Relaxed surfaces of HgTe5Be4 (I-4m2)

Miller indices refer to the conventional cell with roughly a = 4.0 Å, c = 29.5 Å. A slab's termination, or an adsorbate's site, needn't be the most stable one. Unless it was free, the lattice is the bulk crystal's, which may come from another functional.

A (1 1 10) slab (20 Be, 5 Hg and 25 Te atoms), relaxed in r2SCAN+rVV10:
50
Lattice="5.7637 0 0 0 20.6563 0 0 0 23.0981" pbc="T T F"
Te 1.719 0.186 6.727
Te 1.164 5.105 7.265
Te 1.5 16.874 7.362
Te 1.393 8.96 7.463
Te 1.427 12.91 7.501
Hg 2.459 2.703 7.569
Be 2.69 18.91 7.779
Be 2.495 6.935 8.013
Be 2.556 10.923 8.11
Be 2.61 14.891 8.052
Hg 0.283 0.643 9.094
Te 4.547 18.916 9.232
Be 0.049 4.914 9.443
Be 0.136 16.884 9.415
Te 4.419 2.907 9.541
Te 4.342 6.898 9.531
Be 0.038 8.894 9.513
Te 4.4 10.905 9.606
Be 0.097 12.896 9.569
Te 4.444 14.899 9.562
Be 2.993 2.845 11.533
Te 1.505 4.854 11.478
Be 2.91 6.874 11.527
Te 1.452 8.871 11.549
Te 1.531 16.855 11.463
Hg 3.026 19.199 11.549
Te 1.531 0.887 11.635
Be 2.91 10.868 11.571
Te 1.505 12.888 11.621
Be 2.993 14.897 11.565
Te 4.444 2.843 13.536
Be 0.097 4.846 13.529
Te 4.4 6.837 13.492
Be 0.038 8.848 13.585
Te 4.342 10.844 13.567
Te 4.419 14.835 13.558
Be 0.136 0.858 13.683
Be 0.049 12.828 13.655
Te 4.547 19.483 13.866
Hg 0.283 17.099 14.004
Be 2.61 2.851 15.047
Be 2.556 6.819 14.988
Be 2.495 10.807 15.085
Be 2.69 19.489 15.319
Hg 2.459 15.039 15.529
Te 1.427 4.832 15.597
Te 1.393 8.782 15.635
Te 1.5 0.868 15.736
Te 1.164 12.637 15.833
Te 1.719 17.556 16.371

A (100) slab (24 Be, 6 Hg and 30 Te atoms), relaxed in r2SCAN+rVV10:
60
Lattice="4.0756 0 0 0 29.601 0 0 0 24.4489" pbc="T T F"
Te 2.038 12.826 6.756
Te 2.038 2.124 6.865
Te 2.038 24.795 6.951
Te 2.038 7.575 7.105
Te 2.038 19.323 7.134
Hg 0 0.416 7.509
Be 0 11.872 7.611
Be 0 23.739 7.623
Be 0 6.471 7.701
Be 0 18.234 7.767
Hg 2.038 14.554 8.941
Be 2.038 26.257 8.92
Te 0 27.639 8.851
Be 2.038 3.23 9.017
Te 0 4.628 9.191
Be 2.038 8.808 9.221
Be 2.038 20.63 9.208
Te 0 10.202 9.324
Te 0 16.459 9.334
Te 0 22.022 9.256
Te 2.038 1.795 11.012
Hg 0 29.47 11.027
Te 2.038 24.967 11.067
Be 0 5.981 11.246
Te 2.038 7.389 11.246
Be 0 23.557 11.176
Te 2.038 12.917 11.277
Te 2.038 19.278 11.272
Be 0 11.569 11.376
Be 0 17.866 11.366
Be 2.038 3.066 13.083
Be 2.038 26.369 13.073
Te 0 4.477 13.177
Be 2.038 20.782 13.203
Te 0 22.19 13.203
Te 0 27.717 13.172
Be 2.038 8.757 13.273
Te 0 10.166 13.382
Hg 2.038 14.669 13.422
Te 0 16.595 13.437
Te 2.038 1.658 15.115
Te 2.038 25.003 15.125
Be 0 5.83 15.241
Te 2.038 7.221 15.193
Be 0 23.609 15.227
Te 2.038 19.429 15.258
Be 0 18.03 15.432
Be 0 11.456 15.529
Hg 0 29.354 15.508
Te 2.038 12.838 15.598
Be 2.038 3.434 16.681
Be 2.038 21.272 16.748
Be 2.038 8.938 16.826
Be 2.038 26.672 16.838
Hg 2.038 15.216 16.94
Te 0 4.522 17.315
Te 0 22.375 17.344
Te 0 9.994 17.498
Te 0 16.924 17.584
Te 0 27.626 17.693

A (101) slab (12 Be, 3 Hg and 15 Te atoms), relaxed in r2SCAN+rVV10 with the first 10 atoms held:
30
Lattice="4.0756 0 0 -2.0378 14.9401 0 0 0 25.7405" pbc="T T F"
Hg 2.038 14.384 11.167
Te 2.038 1.321 11.426
Be 0 5.405 11.988
Te 2.038 6.775 12.177
Be 0 10.897 12.744
Te 2.038 12.229 12.928
Be 2.038 2.376 13.628
Te 0 3.756 13.818
Be 2.038 7.867 14.384
Te 0 9.239 14.573
Te 2.038 2.026 7.322
Hg 0 0.31 7.876
Te 2.038 7.411 8.051
Te 2.038 12.568 8.411
Be 0 6.254 8.526
Be 0 11.658 9.203
Be 2.038 2.924 9.564
Te 0 4.279 9.827
Be 2.038 8.374 10.31
Te 0 9.749 10.564
Te 2.038 0.655 15.34
Hg 2.038 13.631 15.597
Be 0 4.808 16.055
Te 2.038 6.171 16.134
Be 0 10.351 16.874
Be 2.038 2.212 17.124
Te 2.038 11.624 17.378
Te 0 3.212 17.897
Be 2.038 7.709 17.946
Te 0 8.65 18.709

A (118) slab (40 Be, 10 Hg and 50 Te atoms), relaxed in r2SCAN+rVV10 with the first 38 atoms held:
100
Lattice="11.5274 0 0 2.8819 18.7599 0 0 0 25.683" pbc="T T F"
Be 5.764 11.111 10.855
Be 11.527 11.111 10.855
Te 4.323 9.134 11.141
Te 10.086 9.134 11.141
Be 5.764 7.15 11.422
Be 11.527 7.15 11.422
Te 4.323 0.442 11.677
Te 10.086 0.442 11.677
Hg 5.764 2.823 11.705
Hg 11.527 2.823 11.705
Te 4.323 5.203 11.732
Te 10.086 5.203 11.732
Be 2.882 17.256 11.987
Be 8.646 17.256 11.987
Te 7.205 15.271 12.268
Te 12.968 15.271 12.268
Be 2.882 13.294 12.555
Be 8.646 13.294 12.555
Te 7.205 11.317 12.841
Te 12.968 11.317 12.841
Be 2.882 9.341 13.128
Be 8.646 9.341 13.128
Te 1.441 7.363 13.415
Te 7.205 7.363 13.415
Be 2.882 5.379 13.696
Be 8.646 5.379 13.696
Hg 2.882 1.052 13.978
Hg 8.646 1.052 13.978
Te 1.441 3.432 14.006
Te 7.205 3.432 14.006
Te 4.323 17.432 13.951
Te 10.086 17.432 13.951
Be 5.764 15.485 14.261
Be 11.527 15.485 14.261
Te 4.323 13.501 14.542
Te 10.086 13.501 14.542
Be 5.764 11.523 14.828
Be 11.527 11.523 14.828
Te 4.731 3.97 6.697
Te 10.031 3.857 6.905
Te 10.05 0.017 7.671
Te 7.15 18.743 7.658
Be 5.442 2.06 7.846
Hg 11.549 5.77 7.82
Be 11.209 2.076 8.033
Te 7.135 14.796 8.225
Te 12.891 14.83 8.209
Be 14.044 16.878 8.549
Be 8.257 16.863 8.56
Te 12.832 10.936 8.739
Te 7.101 10.886 8.8
Hg 3.798 4.601 9.089
Be 8.252 12.922 9.131
Be 2.491 12.958 9.1
Te 6.885 7.064 9.215
Hg 8.512 4.822 9.337
Te 7.277 2.266 9.405
Te 1.595 2.414 9.393
Te 1.612 6.952 9.558
Be 2.516 9.145 9.58
Be 2.88 0.338 9.663
Be 8.669 0.287 9.691
Be 8.202 8.973 9.656
Te 10.127 17.048 10.036
Te 4.364 17.071 10.023
Be 5.778 15.067 10.248
Be 11.553 15.059 10.257
Te 4.339 13.092 10.593
Te 10.114 13.091 10.602
Te 4.351 9.538 15.081
Te 10.103 9.549 15.091
Be 5.788 7.564 15.427
Be 11.545 7.578 15.434
Te 4.369 5.564 15.641
Te 10.123 5.588 15.664
Be 5.761 3.529 16.016
Be 11.555 3.592 15.994
Be 2.439 13.655 16.028
Be 8.28 13.493 16.104
Te 7.372 15.686 16.128
Te 4.474 1.46 16.292
Te 10.164 1.608 16.277
Hg 2.743 17.809 16.342
Te 12.648 15.564 16.472
Be 2.492 9.704 16.555
Be 8.251 9.683 16.581
Hg 9.55 18.033 16.593
Te 7.066 11.705 16.943
Te 12.867 11.742 16.883
Be 2.516 5.768 17.119
Be 8.259 5.755 17.136
Te 1.377 7.826 17.463
Te 7.124 7.814 17.47
Be 2.564 1.803 17.656
Be 8.328 1.8 17.834
Hg 5.781 16.872 17.863
Te 1.413 3.869 18.01
Te 7.145 3.875 18.022
Te 1.385 0.026 18.784
Te 10.512 18.645 18.98
